Relaxed point defects in Ge3Li6CdTe2S4Se4 (Pc)

Each is one defect in a periodic cell, named by the atoms that it adds and removes. Nearby atoms may have rearranged, and its site needn't be the most stable one. Unless it was free, the lattice is the bulk crystal's, which may come from another functional.

Li in place of one Cd atom (Cd7Ge24Li49S32Se32Te16, charge -1), relaxed in r2SCAN:
160
Lattice="-13.9395 7.0419 0.0647 9.9771 7.0419 9.7565 3.9624 14.0838 -9.8211" pbc="T T T"
Li -4.96 19.862 -8.729
S -6.973 18.577 -8.427
Ge -6.517 16.501 -7.884
Te 5.173 15.234 -7.587
Li 0.314 15.042 -7.536
Se -1.728 16.586 -7.47
Ge -1.382 18.853 -6.923
Li -8.437 19.533 -6.759
Se -3.442 12.948 -6.663
Se -3.427 20.021 -6.666
S 3.208 11.816 -6.528
Se -5.514 16.233 -5.752
Se -5.504 23.322 -5.752
Li -3.142 15.334 -5.742
Li -3.158 22.436 -5.741
Li 3.563 16.647 -5.554
S 1.631 15.091 -5.52
Li -10.397 16.646 -5.492
Ge 2.073 12.985 -5.062
Ge 2.09 20.028 -5.061
Cd -4.956 11.619 -4.909
Cd -4.955 18.693 -4.926
Te -0.173 11.716 -4.583
Se -7.274 12.922 -4.555
Te -0.163 18.767 -4.584
Se -7.277 19.984 -4.553
Li 7.02 15.433 -3.92
Li 0.155 8.945 -3.754
Li -6.945 15.382 -3.829
Li 0.154 15.997 -3.76
Li 0.141 23.046 -3.763
S 4.982 16.659 -3.568
S -2.171 8.255 -3.514
S -2.172 15.298 -3.512
S -8.959 16.649 -3.513
S -2.171 22.327 -3.512
Ge 5.468 18.751 -3.075
Ge -8.498 11.683 -2.962
Ge 5.437 11.687 -3.039
Te 3.168 12.949 -2.667
Se 10.184 18.618 -2.734
Te 3.18 19.983 -2.669
Li -1.666 6.088 -2.62
Se -3.703 11.592 -2.559
Te -10.766 12.945 -2.601
Li -1.665 13.132 -2.619
Se -3.707 18.639 -2.566
Li -1.661 20.179 -2.612
Ge -3.365 23.463 -2.053
Ge -3.358 9.327 -2.008
Ge -3.362 16.377 -2.015
Li 3.523 8.661 -1.905
Li 3.526 15.718 -1.909
Li 3.512 22.732 -1.916
Se -5.419 8.194 -1.752
Li -10.42 8.666 -1.837
Se -5.419 15.232 -1.762
Se 8.534 15.226 -1.836
S -12.719 9.31 -1.563
S 1.23 9.318 -1.617
S 1.225 16.365 -1.615
S 1.223 23.406 -1.615
Li 8.849 19.837 -0.953
Se 6.445 11.955 -0.91
Se 6.436 19.021 -0.913
Li -5.119 5.81 -0.828
Se -7.492 11.961 -0.836
Li -5.115 12.851 -0.82
Li -5.118 19.903 -0.833
Li 1.568 18.582 -0.654
Li 1.556 4.467 -0.638
S -0.346 6.04 -0.616
Li 1.563 11.525 -0.641
S -0.349 13.084 -0.608
S -0.349 20.127 -0.598
Li 1.552 25.617 -0.644
S -0.36 27.166 -0.618
Ge 0.092 15.191 -0.151
Ge 0.099 1.099 -0.149
Ge 0.101 8.142 -0.148
Cd 7.012 16.572 -0.114
Ge 0.083 22.239 -0.149
Cd 7.011 23.596 -0.078
Cd -6.942 9.51 0.023
Cd -6.942 16.545 -0.001
Te -2.144 2.372 0.33
Se -9.256 8.218 0.349
Se 4.682 8.197 0.288
Te -2.142 9.41 0.331
Se 4.692 15.258 0.29
Te -2.155 16.456 0.332
Se 4.686 22.297 0.289
Te -2.166 23.499 0.312
Li 5.015 12.799 1.021
Li 5.014 19.837 1.017
Li -8.907 12.781 1.144
Li 12.106 19.216 1.079
Li -1.817 5.143 1.16
Li -1.825 12.183 1.163
Li -1.828 19.233 1.157
S 3 4.472 1.303
S 3.003 11.524 1.331
S 2.997 18.568 1.334
S 9.777 19.919 1.324
S -4.145 5.836 1.399
S -4.134 12.878 1.394
S -4.155 19.919 1.403
Ge 3.456 9.444 1.874
Ge 3.458 16.492 1.874
Ge -10.45 9.456 1.975
Te 1.206 8.157 2.241
Li 10.291 15.053 2.217
Te 1.19 15.226 2.245
Te 1.195 22.274 2.244
Li -3.641 8 2.298
Se -5.655 9.548 2.342
Li -3.655 15.035 2.296
Se 8.236 16.585 2.269
Se -5.698 16.575 2.354
Ge 8.596 11.797 2.835
Ge 8.593 18.844 2.826
Ge -5.371 11.834 2.886
Li 1.598 5.388 3.045
Li 1.543 12.466 3.005
Li 1.538 19.519 3.002
Se 6.54 12.945 3.093
Se -7.415 12.892 3.195
S -0.733 4.78 3.292
S -0.746 11.809 3.298
S -0.754 18.853 3.296
Li 6.825 8.212 3.998
Se 4.46 9.171 4.001
Li 6.839 15.33 4.011
Se 4.457 16.212 4.008
S 11.605 15.087 4.236
S -2.326 8.049 4.305
Li -0.412 9.596 4.265
S -2.325 15.086 4.297
Li -0.423 16.643 4.273
Li 5.01 4.551 4.811
Cd 5.019 11.612 4.846
Ge -1.895 12.976 4.758
Ge -1.887 20.024 4.763
Se 2.774 5.843 5.202
Te -4.144 11.737 5.234
Te 9.811 11.71 5.178
Se 2.701 12.923 5.203
Li 3.011 8.273 5.916
Li 3.03 15.375 5.942
Li -3.813 15.961 6.063
S 7.8 8.252 6.241
S 1.023 9.603 6.244
S 1.02 16.651 6.242
Ge 1.475 11.679 6.792
Te -0.789 12.946 7.15
Se 6.27 11.595 7.198
Li -5.694 13.099 7.21
Ge 6.617 9.327 7.742
Se 4.561 8.18 7.996
Se 2.483 11.964 8.917
